Relaxed crystal structures

YCo3 (P63/mmc), no spin, relaxed in r2SCAN:
{"group": "P6_3/mmc", "cell": {"a": 4.877, "c": 15.961}, "sites": [["Y", "2c", "1/3", "2/3", 0.25], ["Y", "4f", "1/3", "2/3", 0.0414], ["Co", "2a", 0, 0, 0], ["Co", "2b", 0, 0, 0.25], ["Co", "2d", "1/3", "2/3", 0.75], ["Co", "12k", 0.1651, 0.3302, 0.6311]]}
